Relaxed structures from a DFT study of an O vacancy in amorphous Ga-Zn oxide (Ga:Zn = 5:1)

They can include metastable forms and reference structures, such as a clean host or a free molecule. Learned potentials proposed many of the starting structures, and made any amorphous part.

A periodic cell (Ga60O101Zn12, charge +2), relaxed in r2SCAN:
173
Lattice="12.78 0 0 0 12.78 0 0 0 12.78" pbc="T T T"
O 11.982 0.006 0.131
Zn 9.223 3.854 0.101
Ga 10.121 8.465 0.231
O 7.113 5.214 0.313
Ga 0.156 6.837 0.454
Ga 7.334 9.251 0.681
O 10.92 10.129 0.684
O 4.748 2.154 0.79
O 8.115 2.349 0.806
O 10.889 2.674 0.83
Ga 12.755 3.511 0.833
O 1.761 4.278 0.913
O 0.809 9.601 0.956
O 2.244 12.584 0.956
O 8.604 7.902 1.165
O 11.513 7.607 1.347
Ga 7.948 12.42 1.407
Ga 0.543 0.249 1.474
Zn 4.051 0.439 1.505
Ga 6.42 2.26 1.532
O 9.612 5.166 1.473
Ga 8.111 6.163 1.49
Ga 4.598 7.524 1.672
Zn 4.266 4.243 1.829
O 1.41 6.817 1.852
O 7.791 10.643 1.857
O 6.156 8.435 2.056
O 6.536 0.523 2.246
O 0.696 1.971 2.241
Ga 9.632 2.159 2.214
O 9.438 0.277 2.262
Ga 1.588 8.611 2.285
O 3.414 8.86 2.282
Ga 11.935 10.192 2.292
Zn 10.998 6.011 2.387
O 12.469 4.441 2.566
O 4.24 6.112 2.715
O 12.409 11.983 2.7
O 5.89 3.493 2.788
Ga 1.534 5.151 2.753
O 4.566 11.73 3.057
O 7.29 6.151 3.152
O 3.845 1.446 3.409
O 8.684 3.307 3.426
O 2.86 3.944 3.369
Ga 2.102 2.103 3.543
O 0.37 9.263 3.496
Ga 4.26 9.951 3.507
Ga 8.612 10.4 3.48
O 10.416 10.623 3.453
O 10.945 1.742 3.615
Ga 10.807 12.563 3.574
Ga 12.262 2.977 3.803
Ga 6.783 7.889 3.777
Ga 7.145 4.442 3.884
Ga 6.044 12.745 4
O 8.453 8.678 4.107
O 10.817 6.646 4.221
Ga 4.898 2.707 4.438
O 7.526 11.639 4.438
Ga 3.281 12.317 4.403
O 1.689 0.393 4.506
O 5.578 9.279 4.531
O 1.023 5.615 4.606
Zn 4.563 5.976 4.598
O 2.812 10.455 4.603
O 6.467 1.647 4.79
O 0.998 2.871 4.851
Ga 9.489 3.592 5.067
O 11.27 3.987 5.137
O 5.572 4.369 5.069
Ga 9.867 7.951 5.1
Ga 1.125 9.858 5.096
Ga 12.054 5.671 5.168
O 6.123 7.11 5.427
O 10.477 12.461 5.439
O 8.177 4.822 5.497
O 4.677 12.683 5.54
Ga 2.023 4.265 5.662
O 11.196 8.927 5.925
O 3.678 2.715 5.996
O 0.235 11.163 5.963
O 3.305 5.692 6.117
Ga 0.867 0.098 6.175
O 9.102 2.188 6.191
O 1.196 8.264 6.153
Ga 7.609 11.369 6.254
Ga 5.551 8.848 6.394
Zn 10.999 10.827 6.427
Ga 7.325 1.639 6.458
Ga 7.393 6.169 6.479
Ga 10.515 1.048 6.638
O 8.841 7.37 6.565
O 8.973 10.254 6.625
O 12.385 1.365 6.807
Ga 4.022 1.071 6.88
O 11.88 6.265 6.926
Ga 2.546 7.18 6.905
Zn 4.952 4.231 7.021
Ga 12.347 8.057 7.037
O 6.09 10.561 6.952
O 3.898 8.456 7.12
O 7.291 0.018 7.328
O 2.35 0.17 7.294
O 1.262 4.249 7.334
O 6.109 2.559 7.413
Ga 8.423 8.843 7.658
Ga 0.119 2.891 7.798
O 6.221 5.648 7.813
O 6.679 8.263 7.907
O 11.197 3.548 8.306
O 11.7 11.333 8.313
O 9.93 0.863 8.367
Ga 11.157 5.37 8.377
Ga 5.832 11.709 8.443
O 4.598 0.378 8.504
O 2.085 7.403 8.712
O 1.865 10.325 8.739
O 12.16 8.537 8.782
Ga 3.348 9.134 8.814
O 4.459 3.8 8.947
Ga 2.917 12.043 8.899
O 9.614 6.234 8.98
Ga 5.889 7.022 9.033
O 1.332 2.408 9.117
Ga 6.19 2.932 9.205
Ga 0.09 10.221 9.159
O 4.307 10.737 9.169
Zn 9.671 2.599 9.292
O 7.96 3.644 9.264
O 9.088 9.244 9.289
Ga 2.735 3.561 9.444
Ga 10.959 12.586 9.414
Zn 10.482 8.014 9.694
O 12.241 5.822 9.84
O 4.564 8.05 9.89
Ga 8.336 5.28 9.985
Ga 1.191 6.502 10.049
O 6.975 11.362 9.989
O 12.145 0.805 10.356
O 2.209 5.036 10.513
O 6.707 6.163 10.491
Ga 8.597 10.51 10.543
O 2.144 12.678 10.468
Ga 1.142 1.448 10.704
O 6.268 1.978 10.748
O 10.14 11.576 10.785
O 9.728 1.91 11.134
O 12.757 10.337 11.053
O 2.899 2.583 11.171
O 9.592 4.782 11.252
Ga 11.119 5.742 11.367
O 10.739 7.545 11.524
Zn 7.934 1.501 11.618
Ga 4.567 8.867 11.571
Zn 4.589 1.709 11.662
O 1.028 7.493 11.678
O 2.972 9.8 11.676
Ga 6.136 11.656 11.657
Ga 11.337 1.564 11.988
Ga 1.226 9.325 11.98
Zn 2.849 11.787 12.05
O 0.247 2.439 12.076
Ga 2.684 4.197 12.135
Ga 5.738 5.778 12.105
O 8.62 9.519 12.069
Ga 11.434 11.233 12.091
O 4.648 12.537 12.16
O 5.908 9.901 12.312
O 7.626 12.486 12.396
O 4.364 4.702 12.649
O 4.793 7.356 12.624
O 12.261 5.208 12.682

A periodic cell (Ga60O101Zn12, charge +2), relaxed in HSE06:
173
Lattice="12.78 0 0 0 12.78 0 0 0 12.78" pbc="T T T"
O 11.992 0.005 0.117
Zn 9.235 3.871 0.124
Ga 10.129 8.468 0.224
O 7.116 5.244 0.312
Ga 0.159 6.84 0.439
Ga 7.345 9.251 0.679
O 10.94 10.125 0.678
O 4.773 2.125 0.794
O 8.113 2.353 0.813
O 10.888 2.672 0.823
Ga 12.737 3.522 0.809
O 1.733 4.286 0.903
O 0.814 9.591 0.938
O 2.238 12.586 0.953
O 8.61 7.9 1.151
O 11.516 7.6 1.329
Ga 7.951 12.415 1.415
Ga 0.545 0.264 1.471
Zn 4.037 0.442 1.504
O 9.586 5.156 1.521
Ga 8.104 6.173 1.503
Ga 6.425 2.247 1.555
Ga 4.602 7.541 1.672
O 1.409 6.823 1.835
Zn 4.29 4.287 1.878
O 7.799 10.639 1.855
O 6.167 8.435 2.05
O 0.704 1.975 2.248
Ga 9.626 2.157 2.212
O 9.439 0.28 2.26
O 6.553 0.515 2.268
Ga 1.585 8.613 2.27
O 3.409 8.862 2.281
Ga 11.932 10.208 2.291
Zn 10.988 6.028 2.378
O 12.45 4.439 2.542
Ga 1.495 5.154 2.725
O 4.272 6.141 2.729
O 12.404 11.995 2.688
O 5.889 3.478 2.804
O 4.555 11.733 3.04
O 7.278 6.153 3.159
O 3.834 1.464 3.42
O 8.662 3.286 3.431
O 2.83 3.986 3.364
O 10.41 10.636 3.438
O 0.371 9.275 3.476
Ga 4.239 9.961 3.505
Ga 8.613 10.394 3.476
O 10.946 1.746 3.598
Ga 2.102 2.137 3.552
Ga 10.805 12.571 3.569
Ga 12.254 2.985 3.781
Ga 6.766 7.89 3.777
Ga 7.136 4.444 3.885
Ga 6.042 12.723 4.005
O 8.432 8.683 4.113
O 10.764 6.657 4.214
O 7.518 11.614 4.44
Ga 3.267 12.33 4.373
O 1.694 0.424 4.531
Ga 4.918 2.673 4.478
O 5.541 9.262 4.526
O 0.94 5.665 4.558
Zn 4.548 5.966 4.618
O 2.785 10.473 4.574
O 6.47 1.611 4.815
O 0.989 2.914 4.834
Ga 9.468 3.58 5.061
O 11.242 3.991 5.105
O 5.561 4.359 5.072
Ga 9.834 7.954 5.113
Ga 1.113 9.863 5.082
Ga 11.985 5.682 5.158
O 6.116 7.114 5.428
O 10.496 12.469 5.435
O 8.166 4.817 5.492
O 4.671 12.636 5.512
Ga 1.91 4.376 5.624
O 11.177 8.929 5.908
O 3.754 2.647 6.037
O 0.234 11.164 5.956
O 3.231 5.723 6.078
Ga 0.869 0.091 6.184
O 9.118 2.174 6.184
O 1.179 8.282 6.155
Ga 7.604 11.347 6.251
Ga 5.538 8.837 6.391
Zn 10.994 10.828 6.425
Ga 7.35 1.613 6.47
Ga 7.374 6.158 6.474
Ga 10.536 1.051 6.637
O 8.816 7.363 6.575
O 8.963 10.236 6.632
O 12.402 1.37 6.815
Ga 4.011 0.998 6.863
O 11.831 6.285 6.91
Ga 2.527 7.205 6.906
Zn 4.984 4.151 7.029
Ga 12.325 8.066 7.018
O 6.094 10.539 6.958
O 3.885 8.464 7.119
O 2.348 0.132 7.304
O 1.16 4.303 7.278
O 7.3 12.771 7.325
O 6.214 2.584 7.448
Ga 8.399 8.835 7.667
Ga 0.128 2.902 7.799
O 6.199 5.648 7.802
O 6.662 8.253 7.911
O 11.21 3.553 8.321
O 11.713 11.336 8.313
O 9.948 0.865 8.361
Ga 11.179 5.371 8.378
Ga 5.841 11.684 8.449
O 4.613 0.345 8.482
O 2.09 7.398 8.716
O 12.149 8.552 8.758
Ga 3.355 9.126 8.82
O 1.873 10.315 8.762
Ga 2.926 12.024 8.908
O 4.501 3.775 8.971
O 9.642 6.229 9.006
Ga 5.884 7.007 9.034
O 1.368 2.452 9.113
Ga 6.241 2.938 9.23
Ga 0.095 10.217 9.154
O 4.313 10.723 9.175
Zn 9.69 2.601 9.297
O 7.991 3.663 9.307
O 9.072 9.235 9.29
Ga 10.967 12.587 9.41
Ga 2.803 3.539 9.512
Zn 10.485 8.022 9.686
O 12.266 5.823 9.835
O 4.563 8.04 9.892
Ga 8.354 5.297 10.014
O 6.984 11.352 9.996
Ga 1.219 6.483 10.053
O 12.156 0.811 10.341
O 2.252 5.034 10.533
O 6.703 6.156 10.491
Ga 8.607 10.505 10.542
O 2.155 12.695 10.46
Ga 1.139 1.457 10.681
O 6.295 1.97 10.757
O 10.156 11.567 10.776
O 12.767 10.333 11.047
O 9.743 1.897 11.132
O 2.92 2.582 11.203
O 9.599 4.809 11.284
Ga 11.13 5.76 11.347
O 10.754 7.559 11.516
Zn 7.953 1.491 11.638
Ga 4.569 8.864 11.568
Zn 4.622 1.693 11.673
O 1.036 7.489 11.668
O 2.977 9.797 11.679
Ga 6.147 11.643 11.662
Ga 11.345 1.559 11.983
Ga 1.234 9.317 11.969
Zn 2.852 11.793 12.045
O 0.249 2.433 12.068
Ga 5.736 5.786 12.114
O 8.633 9.527 12.072
Ga 11.448 11.228 12.085
O 4.656 12.518 12.143
Ga 2.703 4.196 12.165
O 5.923 9.884 12.3
O 7.625 12.478 12.409
O 4.786 7.359 12.627
O 4.372 4.707 12.685
O 12.253 5.218 12.67

A periodic cell (Ga60O101Zn12, charge +2), relaxed in r2SCAN:
173
Lattice="12.78 0 0 0 12.78 0 0 0 12.78" pbc="T T T"
Zn 9.413 3.739 0.02
O 11.998 12.769 0.119
Ga 10.125 8.448 0.216
Ga 0.161 6.818 0.448
O 6.705 5.364 0.557
O 4.846 2.156 0.726
Ga 7.34 9.235 0.655
O 10.917 10.115 0.689
O 8.155 2.354 0.807
O 10.936 2.637 0.858
Ga 0.007 3.486 0.859
O 0.801 9.596 0.949
O 2.245 12.606 0.94
O 1.791 4.25 0.967
O 8.586 7.851 1.096
O 11.496 7.56 1.327
O 9.542 5.11 1.406
Ga 7.975 12.388 1.388
Ga 0.548 0.26 1.477
Zn 3.994 0.549 1.489
Ga 6.473 2.196 1.545
Zn 4.896 4.527 1.517
Ga 8.066 6.131 1.484
Ga 4.588 7.551 1.629
O 1.428 6.812 1.828
O 7.81 10.617 1.836
O 6.16 8.417 2.029
O 9.451 0.261 2.25
O 6.57 0.481 2.248
O 0.706 1.978 2.25
Ga 9.623 2.148 2.229
Zn 10.944 5.954 2.336
Ga 1.577 8.602 2.277
O 3.405 8.848 2.289
Ga 11.932 10.2 2.294
O 12.457 4.439 2.558
O 4.268 6.075 2.618
Ga 1.57 5.15 2.746
O 12.413 11.989 2.698
O 5.943 3.465 2.779
O 4.547 11.743 3.028
O 7.341 6.142 3.197
O 3.8 1.488 3.365
O 8.693 3.302 3.446
O 0.359 9.256 3.486
Ga 4.254 9.965 3.488
Ga 8.61 10.402 3.474
O 10.416 10.626 3.455
O 10.929 1.734 3.619
Ga 2.059 2.123 3.623
Ga 10.808 12.562 3.58
O 2.773 4.021 3.695
Ga 12.22 2.99 3.804
Ga 6.77 7.879 3.764
Ga 7.159 4.428 3.913
Ga 6.033 12.73 3.994
O 8.435 8.681 4.084
O 10.74 6.628 4.166
Ga 4.861 2.718 4.41
O 7.524 11.634 4.427
Ga 3.264 12.31 4.37
O 1.685 0.394 4.521
Zn 4.507 5.927 4.532
O 5.577 9.289 4.5
O 0.947 5.701 4.563
O 2.797 10.453 4.577
O 6.441 1.641 4.772
O 0.889 2.831 4.906
O 5.557 4.369 5.043
Ga 9.476 3.585 5.098
O 11.239 4.007 5.135
Ga 11.996 5.7 5.127
Ga 9.84 7.943 5.071
Ga 1.118 9.856 5.083
O 6.09 7.109 5.405
O 10.472 12.46 5.445
Ga 1.968 4.337 5.542
O 8.153 4.791 5.54
O 4.669 12.645 5.504
O 11.179 8.915 5.889
O 0.219 11.156 5.946
O 3.727 2.651 6.007
O 3.292 5.727 6.078
Ga 0.854 0.087 6.185
O 9.1 2.167 6.198
O 1.194 8.283 6.154
Ga 7.604 11.366 6.242
Ga 7.313 1.635 6.435
Ga 5.541 8.85 6.361
Zn 10.991 10.814 6.406
Ga 7.36 6.174 6.461
O 8.818 7.366 6.539
O 8.971 10.254 6.61
Ga 10.51 1.036 6.658
Ga 4.015 1.021 6.854
O 12.377 1.334 6.852
O 11.849 6.282 6.891
Ga 2.542 7.186 6.891
O 6.08 10.561 6.934
Zn 4.926 4.198 6.998
Ga 12.337 8.062 7.007
O 3.894 8.469 7.104
O 1.254 4.283 7.248
O 7.284 0.016 7.311
O 2.349 0.134 7.287
O 6.168 2.608 7.409
Ga 8.427 8.839 7.638
Ga 0.151 2.913 7.739
O 6.204 5.651 7.809
O 6.679 8.274 7.876
O 11.218 3.553 8.288
Ga 11.179 5.373 8.349
O 11.704 11.327 8.303
O 9.919 0.863 8.393
Ga 5.836 11.697 8.434
O 4.605 0.36 8.483
O 2.099 7.397 8.709
O 1.868 10.32 8.727
O 12.165 8.54 8.753
Ga 3.344 9.128 8.795
O 9.642 6.256 8.949
Ga 2.922 12.029 8.895
O 4.484 3.809 8.951
Ga 5.883 7.045 8.993
O 1.353 2.439 9.085
Ga 0.097 10.214 9.145
Ga 6.23 2.96 9.19
O 4.314 10.723 9.18
Zn 9.702 2.613 9.286
O 8 3.673 9.275
O 9.092 9.247 9.269
Ga 10.98 12.581 9.404
Ga 2.771 3.56 9.464
Zn 10.497 8.028 9.67
O 12.249 5.829 9.821
Ga 8.367 5.321 9.946
O 4.568 8.051 9.876
Ga 1.206 6.493 10.043
O 6.99 11.361 9.971
O 12.142 0.836 10.34
O 2.12 12.674 10.441
O 2.178 5.007 10.529
O 6.752 6.234 10.47
Ga 8.608 10.512 10.524
Ga 1.156 1.466 10.67
O 6.313 1.971 10.709
O 10.143 11.596 10.786
O 12.746 10.327 11.04
O 9.757 2.041 11.191
O 2.901 2.557 11.171
O 9.548 4.91 11.298
Ga 11.139 5.775 11.351
O 10.789 7.584 11.498
Ga 4.546 8.933 11.531
Zn 7.956 1.507 11.612
Zn 4.628 1.714 11.612
Ga 6.148 11.669 11.635
O 1.036 7.486 11.672
O 2.946 9.836 11.657
Ga 11.379 1.551 11.985
Ga 5.67 5.906 11.964
Ga 1.216 9.319 11.972
Zn 2.844 11.815 12.033
O 0.282 2.43 12.084
O 8.633 9.526 12.054
Ga 11.431 11.215 12.091
O 4.647 12.546 12.086
Ga 2.662 4.162 12.158
O 5.916 9.911 12.291
O 4.379 4.696 12.413
O 7.641 12.495 12.38
O 4.686 7.41 12.573
O 12.271 5.186 12.664

A periodic cell (Ga60O101Zn12, charge +2), relaxed in HSE06:
173
Lattice="12.78 0 0 0 12.78 0 0 0 12.78" pbc="T T T"
Zn 9.419 3.754 0.04
O 12 12.768 0.111
Ga 10.132 8.449 0.212
Ga 0.164 6.816 0.44
O 6.708 5.388 0.556
O 4.862 2.134 0.73
Ga 7.349 9.24 0.653
O 10.937 10.109 0.682
O 8.152 2.354 0.812
Ga 0.001 3.489 0.845
O 10.934 2.636 0.852
O 0.808 9.587 0.938
O 2.24 12.612 0.937
O 1.775 4.257 0.959
O 8.589 7.854 1.083
O 11.498 7.551 1.311
O 9.525 5.113 1.432
Ga 7.975 12.385 1.394
Ga 0.547 0.271 1.47
Zn 3.97 0.569 1.502
Zn 4.936 4.558 1.531
Ga 8.062 6.146 1.493
Ga 6.477 2.184 1.561
Ga 4.594 7.565 1.629
O 1.421 6.813 1.825
O 7.817 10.615 1.836
O 6.168 8.421 2.026
O 9.447 0.263 2.25
O 0.713 1.981 2.248
Ga 9.617 2.145 2.225
O 6.58 0.475 2.264
Zn 10.936 5.968 2.335
Ga 1.574 8.602 2.267
O 3.402 8.847 2.294
Ga 11.932 10.215 2.293
O 12.444 4.435 2.541
O 4.294 6.093 2.619
Ga 1.532 5.151 2.735
O 12.407 12 2.687
O 5.947 3.456 2.783
O 4.537 11.746 3.028
O 7.329 6.145 3.198
O 3.789 1.508 3.377
O 8.678 3.289 3.447
O 10.411 10.638 3.441
O 0.363 9.271 3.471
Ga 4.238 9.971 3.49
Ga 8.611 10.398 3.471
O 10.927 1.736 3.601
Ga 2.051 2.142 3.633
Ga 10.806 12.57 3.575
O 2.733 4.051 3.7
Ga 12.207 2.998 3.791
Ga 6.76 7.882 3.764
Ga 7.153 4.431 3.91
Ga 6.032 12.713 3.998
O 8.422 8.686 4.09
O 10.709 6.636 4.168
Ga 4.878 2.692 4.436
O 7.516 11.614 4.43
Ga 3.255 12.313 4.363
O 1.692 0.412 4.541
O 0.888 5.723 4.537
Zn 4.486 5.91 4.536
O 5.55 9.277 4.499
O 2.781 10.463 4.564
O 6.443 1.616 4.787
O 0.869 2.848 4.894
O 5.548 4.359 5.039
Ga 9.456 3.575 5.093
O 11.212 4.01 5.112
Ga 11.952 5.702 5.128
Ga 9.818 7.944 5.082
Ga 1.11 9.859 5.076
O 6.087 7.113 5.403
O 10.49 12.468 5.441
Ga 1.906 4.393 5.516
O 8.142 4.791 5.532
O 4.664 12.624 5.49
O 11.164 8.916 5.882
O 0.223 11.158 5.944
O 3.773 2.616 6.029
O 3.24 5.755 6.05
Ga 0.857 0.083 6.194
O 9.108 2.155 6.192
O 1.181 8.295 6.156
Ga 7.598 11.35 6.241
Ga 7.326 1.615 6.443
Ga 5.53 8.842 6.359
Zn 10.99 10.816 6.405
Ga 7.346 6.17 6.454
O 8.801 7.362 6.547
O 8.962 10.244 6.619
Ga 10.525 1.039 6.656
Ga 4.01 0.979 6.849
O 12.39 1.338 6.857
O 11.82 6.293 6.886
Ga 2.53 7.205 6.892
O 6.082 10.546 6.939
Zn 4.952 4.149 7.003
Ga 12.322 8.067 6.995
O 3.884 8.476 7.104
O 1.2 4.305 7.211
O 2.349 0.114 7.295
O 7.288 12.777 7.307
O 6.231 2.619 7.428
Ga 8.41 8.835 7.643
Ga 0.159 2.919 7.742
O 6.189 5.656 7.8
O 6.667 8.267 7.875
O 11.232 3.558 8.298
O 11.715 11.331 8.305
O 9.937 0.865 8.387
Ga 11.197 5.374 8.354
Ga 5.84 11.678 8.439
O 4.613 0.335 8.469
O 2.102 7.395 8.711
O 12.156 8.554 8.735
O 1.874 10.314 8.746
Ga 3.349 9.124 8.797
Ga 2.928 12.019 8.903
O 4.507 3.787 8.962
O 9.662 6.247 8.968
Ga 5.883 7.038 8.993
O 1.374 2.468 9.087
Ga 0.101 10.212 9.144
Ga 6.26 2.964 9.204
O 4.316 10.713 9.182
Zn 9.716 2.614 9.29
O 8.017 3.686 9.297
O 9.078 9.235 9.271
Ga 10.987 12.582 9.402
Ga 2.809 3.548 9.506
Zn 10.499 8.031 9.665
O 12.266 5.834 9.821
O 4.57 8.047 9.877
Ga 8.382 5.327 9.964
Ga 1.225 6.483 10.048
O 6.997 11.353 9.974
O 12.15 0.834 10.335
O 2.13 12.688 10.437
O 2.206 5.008 10.54
O 6.75 6.226 10.468
Ga 8.616 10.506 10.523
Ga 1.155 1.471 10.657
O 6.332 1.973 10.714
O 10.156 11.584 10.776
O 12.755 10.323 11.037
O 9.767 2.027 11.188
O 2.913 2.56 11.19
O 9.559 4.918 11.314
Ga 11.146 5.784 11.341
O 10.79 7.587 11.494
Ga 4.549 8.933 11.528
Zn 7.969 1.501 11.625
Zn 4.651 1.702 11.619
Ga 6.159 11.66 11.636
O 1.038 7.484 11.669
O 2.952 9.833 11.663
Ga 11.383 1.548 11.982
Ga 5.67 5.914 11.965
Ga 1.223 9.314 11.967
Zn 2.854 11.821 12.03
O 0.283 2.422 12.081
O 8.643 9.535 12.057
Ga 11.441 11.211 12.085
O 4.657 12.533 12.059
Ga 2.678 4.164 12.175
O 5.929 9.9 12.28
O 4.389 4.701 12.429
O 7.639 12.49 12.39
O 4.689 7.416 12.575
O 12.269 5.191 12.655

A periodic cell (Ga60O101Zn12, charge +2), relaxed in r2SCAN:
173
Lattice="12.78 0 0 0 12.78 0 0 0 12.78" pbc="T T T"
O 12.087 0.063 0.051
Zn 9.289 3.904 0.165
O 12.104 5.363 0.186
O 7.103 5.148 0.336
Ga 0.954 6.169 0.293
Ga 10.019 8.665 0.277
O 1.726 4.486 0.559
Ga 7.234 9.275 0.649
O 10.796 10.36 0.622
O 4.775 2.123 0.742
O 8.149 2.372 0.807
O 10.903 2.686 0.847
Ga 12.754 3.442 0.892
O 0.738 9.517 0.909
O 8.431 7.879 0.98
O 2.268 12.495 0.969
Zn 4.071 0.402 1.444
Ga 7.97 12.404 1.387
Ga 0.554 0.135 1.488
Ga 6.438 2.255 1.501
O 9.652 5.258 1.542
Ga 8.096 6.163 1.472
Ga 4.576 7.531 1.681
Zn 4.283 4.264 1.76
O 11.129 8.169 1.771
O 7.761 10.635 1.848
O 1.383 6.761 1.99
O 0.756 1.93 2.129
O 6.081 8.504 2.091
O 6.559 0.523 2.231
Ga 9.656 2.137 2.225
O 9.45 0.268 2.258
Zn 11.002 6.345 2.276
Ga 1.525 8.609 2.261
O 3.363 8.846 2.261
Ga 11.749 9.948 2.263
O 12.594 4.369 2.621
O 12.375 11.852 2.646
O 4.256 6.105 2.717
O 5.892 3.489 2.759
Ga 1.491 5.192 3.031
O 4.573 11.72 3.026
O 7.248 6.159 3.124
O 2.827 3.922 3.153
O 3.857 1.456 3.382
O 8.702 3.304 3.416
Ga 2.111 2.099 3.457
O 0.369 9.221 3.516
Ga 4.258 9.933 3.468
Ga 8.568 10.386 3.479
O 10.36 10.6 3.493
Ga 10.836 12.495 3.533
O 11.005 1.713 3.596
Ga 7.152 4.446 3.85
Ga 6.759 7.892 3.771
Ga 12.275 2.968 3.878
Ga 6.04 12.736 3.969
O 8.439 8.649 4.09
O 10.828 6.599 4.26
O 1.676 0.392 4.444
Ga 4.923 2.691 4.397
O 7.498 11.626 4.437
Ga 3.269 12.305 4.352
O 5.556 9.271 4.537
Zn 4.6 5.978 4.596
O 2.821 10.455 4.58
O 6.467 1.633 4.778
O 1.078 2.877 4.841
O 1.03 5.571 4.816
O 5.577 4.349 5.044
Ga 9.485 3.61 5.059
Ga 9.878 7.953 5.074
Ga 1.129 9.856 5.062
O 11.28 3.945 5.203
Ga 12.014 5.648 5.253
O 6.13 7.104 5.432
O 10.488 12.453 5.413
O 8.176 4.84 5.469
O 4.653 12.693 5.502
Ga 2.121 4.156 5.794
O 11.199 8.902 5.945
O 0.233 11.16 5.926
O 3.666 2.731 5.979
Ga 0.857 0.091 6.122
O 3.337 5.665 6.121
O 1.204 8.266 6.141
O 9.104 2.192 6.163
Ga 7.605 11.365 6.252
Ga 7.336 1.631 6.438
Ga 5.562 8.859 6.393
Zn 11.007 10.816 6.393
Ga 7.421 6.187 6.477
Ga 10.51 1.045 6.589
O 8.872 7.367 6.564
O 8.973 10.251 6.605
O 12.382 1.386 6.749
Ga 3.979 1.044 6.842
Ga 2.562 7.185 6.852
O 6.076 10.577 6.946
Zn 5.045 4.245 7.009
O 11.952 6.226 7.024
Ga 12.368 8.046 7.048
O 3.912 8.449 7.106
O 7.297 0.021 7.32
O 2.329 0.155 7.256
O 6.188 2.608 7.407
O 1.434 4.119 7.51
Ga 8.46 8.841 7.66
O 6.26 5.662 7.821
Ga 0.081 2.807 7.884
O 6.704 8.28 7.9
O 9.96 0.901 8.335
O 11.734 11.346 8.283
O 11.233 3.583 8.365
Ga 5.821 11.722 8.434
O 4.578 0.386 8.468
Ga 11.174 5.406 8.507
O 2.086 7.381 8.653
O 1.873 10.311 8.676
O 12.174 8.537 8.79
Ga 3.359 9.138 8.791
O 4.437 3.762 8.883
Ga 2.897 12.034 8.884
O 9.632 6.295 9.036
Ga 5.92 7.041 9.034
O 1.344 2.254 9.091
Ga 2.634 3.584 9.097
Ga 0.11 10.224 9.141
Ga 6.206 2.953 9.201
O 4.303 10.743 9.163
Zn 9.663 2.609 9.287
O 7.983 3.692 9.326
O 9.107 9.284 9.286
Ga 10.993 12.611 9.369
Zn 10.505 8.088 9.764
O 4.557 8.034 9.87
O 12.243 5.866 9.98
Ga 1.238 6.446 9.961
O 6.967 11.391 9.967
Ga 8.38 5.321 10.057
O 12.154 0.853 10.319
O 2.219 4.935 10.347
O 6.731 6.199 10.507
Ga 8.611 10.579 10.515
O 2.092 12.589 10.464
Ga 1.188 1.426 10.74
O 6.289 1.968 10.72
O 10.161 11.631 10.733
O 12.757 10.274 11.03
O 9.739 1.98 11.14
O 2.91 2.425 11.118
O 9.63 4.923 11.356
Ga 11.127 5.942 11.549
Zn 7.952 1.535 11.631
Zn 4.613 1.63 11.607
O 10.784 7.735 11.625
Ga 4.514 8.83 11.561
O 2.906 9.727 11.639
Ga 6.132 11.645 11.638
O 1.274 7.325 11.661
Ga 11.363 1.61 11.949
Ga 2.805 4.059 11.909
O 0.232 2.546 12.023
Ga 1.164 9.196 11.974
Ga 11.48 11.296 12.037
Zn 2.818 11.704 12.04
Ga 5.772 5.774 12.103
O 8.535 9.635 12.055
O 4.619 12.488 12.134
O 5.829 9.9 12.295
O 7.598 12.517 12.387
O 4.39 4.668 12.567
O 4.788 7.332 12.634
